Relaxed point defects in DyAsZnO (P63mc)

Each is one defect in a periodic cell, named by the atoms that it adds and removes. Nearby atoms may have rearranged, and its site needn't be the most stable one. Unless it was free, the lattice is the bulk crystal's, which may come from another functional.

One interstitial H atom (As14Dy14HO14Zn14, charge +1), loosely relaxed in r2SCAN:
57
Lattice="1.9637 10.2036 0 -7.8547 6.8024 0 -1.9637 3.4012 10.522" pbc="T T T"
Dy -1.972 5.67 0.013
Dy -3.956 9.077 0.009
Dy -5.884 12.487 0.01
Dy -1.967 12.458 0.002
Zn -5.904 17.018 1.848
As -0.008 4.538 2.043
As -3.931 4.537 2.051
As -1.979 7.939 2.052
As -5.87 7.96 2.092
As -3.935 11.343 2.053
As -0.05 11.369 2.082
As -5.896 14.712 2.106
Zn -1.95 3.425 2.813
Zn -3.925 6.779 2.81
Zn -0.031 6.804 2.807
Zn -5.904 10.233 2.811
Zn -1.985 10.188 2.809
Zn -3.903 13.603 2.812
H -5.813 16.95 3.871
O -1.99 3.409 4.826
O -3.887 6.81 4.823
O -0.005 6.754 4.819
O -5.88 10.215 4.822
O -1.976 10.209 4.821
O -3.916 13.579 4.824
O -5.876 17.002 4.845
Dy -3.929 4.547 5.286
Dy -1.929 7.934 5.284
Dy -5.787 7.983 5.304
Dy -7.859 11.311 5.288
Dy -3.92 11.332 5.275
Dy -0.072 11.377 5.288
Dy -5.884 14.626 5.306
As -1.951 5.662 7.341
As -7.855 9.065 7.319
As -3.909 9.068 7.309
As -5.9 12.46 7.313
As -1.951 12.476 7.343
As -7.838 15.884 7.286
As -3.921 15.87 7.296
Zn -3.93 6.803 8.04
Zn -5.884 10.199 8.042
Zn -1.945 10.197 8.046
Zn -7.849 13.631 8.038
Zn -3.942 13.611 8.035
Zn -5.881 17 8.032
Zn -1.952 3.404 8.104
O -3.934 6.822 10.05
O -3.953 13.593 10.047
O -5.877 16.998 10.046
O -5.881 10.197 10.052
O -1.97 10.192 10.056
O -7.855 13.633 10.05
O -1.96 3.395 10.153
Dy -1.972 5.775 10.462
Dy -7.774 9.021 10.477
Dy -2.063 12.422 10.474

One interstitial H atom (As14Dy14HO14Zn14, atomic moments summing to 0.7 μB), relaxed in r2SCAN:
57
Lattice="1.9637 10.2036 0 -7.8547 6.8024 0 -1.9637 3.4012 10.522" pbc="T T T"
Dy -1.969 5.668 0.005
Dy -3.952 9.075 0.008
Zn -5.898 16.994 1.838
As -3.913 4.53 2.023
As 0.004 4.546 2.036
As -1.986 7.949 2.026
As -3.942 11.347 2.049
As -5.857 7.954 2.071
As -0.049 11.366 2.081
As -5.901 14.68 2.112
Zn -1.939 3.424 2.814
Zn -3.917 6.775 2.798
Zn -0.047 6.798 2.821
Zn -5.901 10.226 2.818
Zn -1.989 10.195 2.808
Zn -3.889 13.605 2.824
H -5.887 16.975 3.863
O -1.974 3.405 4.814
O -3.893 6.812 4.812
O -0.14 6.821 4.825
O -5.881 10.077 4.819
O -1.987 10.239 4.807
O -3.778 13.637 4.825
O -5.905 17.006 4.838
Dy -4.026 11.392 5.242
Dy -3.87 4.557 5.304
Dy -5.815 7.923 5.317
Dy -1.971 7.988 5.293
Dy -7.746 11.38 5.254
Dy -0.082 11.389 5.292
Dy -5.887 14.506 5.262
As -7.866 9.079 7.335
As -3.916 9.077 7.327
As -7.824 15.889 7.287
As -3.919 15.862 7.315
As -1.945 5.663 7.376
As -5.898 12.46 7.356
As -1.951 12.466 7.365
Zn -3.933 6.807 8.049
Zn -5.89 10.192 8.036
Zn -1.939 10.183 8.043
Zn -7.853 13.647 8.04
Zn -3.93 13.61 8.033
Zn -5.872 17.009 8.033
Zn -1.964 3.406 8.115
O -3.93 6.817 10.064
O -5.876 10.196 10.051
O -1.967 10.188 10.061
O -7.85 13.64 10.059
O -3.947 13.589 10.05
O -5.868 16.997 10.055
O -1.961 3.386 10.166
Dy -1.967 5.771 10.468
Dy -7.766 9.021 10.472
Dy -2.061 12.418 10.469
Dy -7.844 15.892 10.519
Dy -3.923 15.855 10.518

One interstitial H atom (As28Dy28HO28Zn28, charge -1), relaxed in r2SCAN:
113
Lattice="3.9273 -6.8024 10.522 3.9273 6.8024 10.522 -13.7457 -3.4012 0" pbc="T T T"
As -11.791 -2.284 2.039
As -7.844 -2.263 2.018
As -3.923 -2.267 2.042
Zn -9.808 -3.389 2.792
Zn -5.89 -3.4 2.78
Zn -3.935 0.002 2.78
Zn -0.032 0.01 2.789
H -11.785 -4.535 4.493
O -5.863 -3.397 4.794
O -1.946 -3.396 4.789
O -9.673 -3.317 4.797
O -7.846 0.014 4.791
O -3.953 0.006 4.796
O -0.147 0.085 4.795
Dy -9.967 -5.585 5.197
Dy -11.786 -2.434 5.196
Dy -3.886 -2.269 5.25
Dy 0.146 -2.185 5.197
Dy -7.803 -2.245 5.276
Dy -5.904 1.153 5.264
Dy -2.015 1.16 5.275
As -7.849 -4.533 7.308
As -3.927 -4.528 7.298
As -0.007 -4.525 7.307
As -9.821 -1.129 7.305
As -5.87 -1.115 7.321
As -1.958 -1.137 7.31
As -3.942 2.288 7.322
As 0.004 2.268 7.308
As 1.965 -1.129 7.383
Zn -7.854 -6.799 8.038
Zn -3.928 -6.795 8.037
Zn -9.794 -3.388 8.042
Zn -5.886 -3.392 8.044
Zn 1.965 -3.42 8.046
Zn -7.853 -0.001 8.041
Zn -1.955 3.401 8.047
Zn -1.965 -3.4 8.05
Zn -3.904 0.014 8.057
Zn -0.013 0.01 8.054
Zn 1.965 3.386 8.054
O -7.851 -6.806 10.057
O -3.932 -6.794 10.052
O -0.005 -6.808 10.053
O -9.815 -3.397 10.06
O -5.879 -3.396 10.059
O -1.972 -3.398 10.068
O 1.962 -3.404 10.062
O -7.852 0.002 10.058
O -3.926 0.011 10.07
O -0.008 0.008 10.072
O -5.896 3.41 10.062
O -1.963 3.403 10.062
O 1.963 3.402 10.07
Dy -9.817 -7.94 10.506
Dy -5.895 -7.932 10.521
Dy -1.968 -7.935 10.508
Dy -7.851 -4.531 10.502
Dy -3.927 -4.53 10.518
Dy 0.001 -4.537 10.503
Dy -9.813 -1.131 10.514
Dy -5.89 -1.126 10.52
Dy -1.965 -1.13 10.517
Dy 1.967 -1.132 10.515
Dy -7.86 2.269 10.513
Dy -3.932 2.276 10.524
Dy 0 2.27 10.518
Dy 1.961 5.667 10.521
As 1.943 -5.66 12.536
As -7.856 -2.287 12.538
As -5.898 -5.677 12.559
As -1.967 -5.664 12.56
As -3.932 -2.263 12.568
As -0.011 -2.262 12.564
As 3.926 -2.279 12.552
As -5.907 1.14 12.561
As -1.973 1.131 12.569
As 1.962 1.134 12.565
As 3.937 4.538 12.562
Zn -7.862 -6.82 13.307
Zn -3.928 -6.801 13.295
Zn -5.892 -3.408 13.299
Zn -1.971 -3.399 13.311
Zn 1.954 -3.397 13.292
Zn -7.858 -0.026 13.315
Zn -3.95 0.009 13.314
Zn -0.004 0.007 13.31
Zn 3.925 -0.012 13.297
Zn 1.976 3.406 13.309
O -7.86 -6.82 15.308
O -5.892 -3.428 15.313
O -1.972 -3.386 15.324
O 1.944 -3.386 15.311
O -7.859 -0.168 15.319
O -3.949 0.009 15.314
O -0.009 0.015 15.322
O 3.917 -0.027 15.311
Dy -5.907 -5.705 15.769
Dy 3.929 -2.303 15.769
Dy -3.955 -2.244 15.77
Dy -0.008 -2.242 15.778
Dy -1.997 1.139 15.768
Dy 5.885 1.076 15.793
Dy 1.975 1.154 15.769
As -3.937 -4.53 17.831
As 5.882 -1.152 17.834
As -5.888 -1.125 17.825
As -1.966 -1.126 17.818
As 1.96 -1.131 17.825
Zn -5.905 -3.396 18.556
Zn -1.982 -3.388 18.571
Zn 3.924 0.009 18.559
O -5.9 -3.406 20.574
